Relaxed surfaces of PbZnB2O6 (R-3)

Miller indices refer to the conventional cell with roughly a = 4.8 Å, c = 15.2 Å. A slab's termination, or an adsorbate's site, needn't be the most stable one. Unless it was free, the lattice is the bulk crystal's, which may come from another functional.

A (10-14) slab (8 B, 24 O, 4 Pb and 4 Zn atoms), relaxed in r2SCAN+rVV10:
40
Lattice="4.7977 0 0 0 7.5047 0 0 0 24.4937" pbc="T T F"
O 4.083 6.732 7.16
O 0.838 2.963 7.292
B 4.744 0.143 7.935
O 1.331 0.173 7.939
B 0.1 3.842 7.944
O 3.491 3.845 7.887
Zn 2.338 2.082 8.115
Pb 2.465 5.771 8.121
O 4.021 1.016 8.751
O 0.652 4.844 8.797
O 1.762 2.334 10.074
O 3.16 6.102 10.13
Pb 4.775 1.341 10.796
Zn 0.036 5.09 10.83
O 1.038 6.936 10.805
B 2.406 3.252 10.872
O 3.784 3.287 10.854
B 2.412 6.974 10.886
O 1.69 4.128 11.646
O 3.039 0.388 11.689
O 0.709 1.68 12.848
O 4.157 5.42 12.804
O 3.413 2.521 13.64
B 4.79 2.556 13.622
B 4.785 6.339 13.608
Zn 2.362 0.718 13.664
Pb 2.421 4.467 13.697
O 1.361 6.377 13.689
O 0.637 3.473 14.42
O 4.037 7.21 14.364
O 1.747 0.964 15.697
O 3.176 4.792 15.743
Pb 4.731 0.036 16.373
Zn 0.061 3.726 16.379
B 2.299 1.966 16.55
O 3.706 1.963 16.606
O 1.067 5.635 16.555
B 2.452 5.665 16.558
O 1.561 2.845 17.202
O 3.114 6.581 17.334

A (0001) slab (12 B, 36 O, 6 Pb and 6 Zn atoms), relaxed in r2SCAN+rVV10:
60
Lattice="4.7977 0 0 0 8.3099 0 0 0 29.6076" pbc="T T F"
Zn 4.759 8.269 7.984
O 0.741 1.608 8.315
O 1.018 6.785 8.293
O 2.928 8.157 8.271
B 2.396 6.871 8.378
B 0.004 2.796 8.45
O 3.447 2.767 8.467
O 3.123 5.762 8.485
O 0.752 3.908 8.563
Pb 2.405 1.514 9.748
Pb 4.774 5.43 9.734
O 1.408 8.262 10.901
O 4.192 1.217 10.984
O 4.1 7.147 10.961
B 0.029 8.308 10.982
O 1.631 3.009 11.097
O 3.735 4.097 11.107
B 2.368 4.176 11.088
O 1.733 5.391 11.053
Zn 2.422 6.931 12.236
Zn 4.774 2.769 12.303
O 3.043 0.159 13.5
O 1.019 1.417 13.505
B 2.394 1.371 13.516
O 3.128 2.533 13.542
O 0.644 4.336 13.539
B 0.005 5.554 13.523
O 3.428 5.608 13.536
O 0.734 6.724 13.504
Pb 0 0 14.804
Pb 2.399 4.155 14.804
O 4.064 1.586 16.104
O 1.37 2.702 16.072
B 4.793 2.755 16.085
O 4.154 3.974 16.069
O 1.67 5.777 16.065
B 2.403 6.938 16.092
O 3.778 6.893 16.102
O 1.755 8.151 16.108
Zn 0.024 5.541 17.304
Zn 2.375 1.379 17.372
B 2.43 4.134 18.52
O 1.063 4.213 18.501
O 3.167 5.301 18.511
B 4.769 0.002 18.626
O 0.698 1.163 18.647
O 3.065 2.918 18.555
O 0.606 7.093 18.624
O 3.389 0.048 18.707
Pb 0.023 2.88 19.873
Pb 2.393 6.796 19.859
O 4.046 4.402 21.045
O 1.675 2.547 21.122
O 1.351 5.542 21.14
B 2.402 1.439 21.23
B 4.794 5.514 21.157
O 1.87 0.153 21.336
O 3.779 1.525 21.314
O 4.057 6.702 21.293
Zn 0.039 0.041 21.624

A (11-26) slab (12 B, 36 O, 6 Pb and 6 Zn atoms), relaxed in r2SCAN+rVV10:
60
Lattice="7.5047 0 0 -3.0672 7.7231 0 0 0 26.8859" pbc="T T F"
O -0.842 2.572 8.462
B -0.275 3.832 8.563
O 1.143 3.785 8.595
O -1 4.971 8.71
O -2.702 7.64 8.918
O 3.319 1.057 9.226
Pb 1.247 1.774 9.159
Zn 5.103 1.908 9.335
O 1.283 6.676 9.612
B 3.904 7.402 9.931
B 0.302 7.497 9.891
O 3.86 6.129 10.441
O 6.239 0.714 10.488
O 4.743 3.373 10.624
Pb -1.642 5.317 10.679
O -0.716 7.29 10.839
Zn 1.967 5.399 10.884
O 0.255 4.316 11.24
O 1.094 2.086 11.289
B 3.892 3.062 11.656
B 0.221 3.05 11.753
O 3.011 4.017 12.11
O 3.902 1.789 12.193
O 1.719 6.646 12.54
Zn 2.099 0.778 12.578
Pb 5.833 0.807 12.625
O -0.71 2.739 12.719
O -1.976 5.317 12.878
O -2.804 7.553 12.864
B 4.667 6.271 13.356
B 0.814 6.338 13.53
O 0.78 5.056 14.022
O -0.047 7.292 14.008
O 1.754 2.146 14.167
Zn -1.055 4.107 14.308
Pb 2.716 4.078 14.26
O 3.762 5.962 14.346
O 4.646 3.096 14.693
O 5.538 0.869 14.776
B 0.823 1.836 15.132
B 4.656 1.823 15.229
O 0.789 0.569 15.646
O -0.05 2.799 15.597
O -1.307 5.318 16.047
Zn 3.515 7.209 16.001
Pb -0.381 7.291 16.207
O 3.805 1.512 16.262
O 2.31 4.172 16.398
O 1.621 6.479 16.445
B 5.18 5.111 16.995
B 1.577 5.207 16.955
O 4.198 5.932 17.274
Zn 3.446 2.977 17.551
Pb -0.204 3.111 17.727
O 5.23 3.828 17.66
O 0.678 4.968 17.968
O -1.024 7.638 18.176
O -0.099 1.1 18.291
B 1.319 1.053 18.323
O 1.886 2.313 18.424

A (01-12) slab (6 B, 18 O, 3 Pb and 3 Zn atoms), relaxed in r2SCAN+rVV10:
30
Lattice="4.7977 0 0 0 5.7708 0 0 0 27.4158" pbc="T T F"
O 3.598 4.147 8.389
B 0.081 4.087 8.832
O 0.898 5.206 9.04
O 0.65 2.86 9.229
Zn 0.087 0.987 10.04
Pb 2.384 3.84 10.052
O 3.136 1.83 10.727
O 4.016 4.909 11.013
B 2.433 1.331 11.813
O 1.056 1.374 11.777
O 1.33 4.237 11.953
B 4.751 4.273 11.968
O 3.045 0.8 12.925
O 4.051 3.657 12.987
Pb 0 1.782 13.708
Zn 2.399 4.667 13.708
O 0.747 5.678 14.429
O 1.753 2.764 14.491
B 0.047 5.062 15.448
O 3.468 5.098 15.463
B 2.365 2.233 15.602
O 3.742 2.19 15.638
O 0.782 4.426 16.403
O 1.662 1.734 16.689
Zn 4.711 2.577 17.376
Pb 2.414 5.495 17.364
O 4.148 0.704 18.187
O 3.9 4.129 18.376
B 4.717 5.248 18.584
O 1.199 5.188 19.027

A (10-14) slab (12 B, 36 O, 6 Pb and 6 Zn atoms), relaxed in r2SCAN+rVV10 with the first 20 atoms held:
60
Lattice="4.7977 0 0 0 7.5047 0 0 0 30.0995" pbc="T T F"
O 4.154 5.427 12.816
O 0.731 1.69 12.874
Zn 2.399 0.685 13.648
O 3.423 2.513 13.627
Pb 2.399 4.438 13.648
B 0 6.326 13.634
B 0 2.549 13.662
O 1.375 6.362 13.67
O 4.066 7.185 14.422
O 0.644 3.448 14.481
O 1.755 0.99 15.619
O 3.13 4.757 15.677
B 2.399 1.889 16.437
O 1.024 5.58 16.429
Pb 0 0 16.451
O 3.774 1.925 16.473
Zn 0 3.752 16.451
B 2.399 5.616 16.465
O 1.668 2.748 17.225
O 3.043 6.515 17.284
O 4.095 6.737 7.17
O 0.85 2.963 7.291
B 4.756 0.146 7.95
O 1.343 0.175 7.942
B 0.112 3.841 7.944
O 3.503 3.845 7.887
Zn 2.349 2.076 8.112
Pb 2.474 5.772 8.119
O 4.036 1.016 8.77
O 0.664 4.843 8.798
O 1.772 2.321 10.068
O 3.161 6.1 10.133
Pb 4.787 1.351 10.823
Zn 0.03 5.106 10.832
O 1.044 6.942 10.806
B 2.41 3.247 10.854
O 3.785 3.293 10.851
B 2.416 6.974 10.887
O 1.678 4.122 11.618
O 3.05 0.381 11.696
O 4.147 4.056 18.404
O 0.721 0.315 18.481
O 3.412 1.144 19.249
B 4.787 1.19 19.246
B 4.78 4.968 19.212
Pb 2.409 3.087 19.276
O 1.355 5 19.293
Zn 2.369 6.836 19.267
O 0.627 2.117 20.031
O 4.036 5.842 19.967
O 3.161 3.421 21.33
O 1.735 7.099 21.301
Zn 0.05 2.362 21.987
Pb 4.722 6.17 21.98
B 2.441 4.292 22.15
B 2.287 0.597 22.155
O 3.694 0.593 22.212
O 1.055 4.263 22.158
O 1.549 1.475 22.808
O 3.102 5.206 22.929
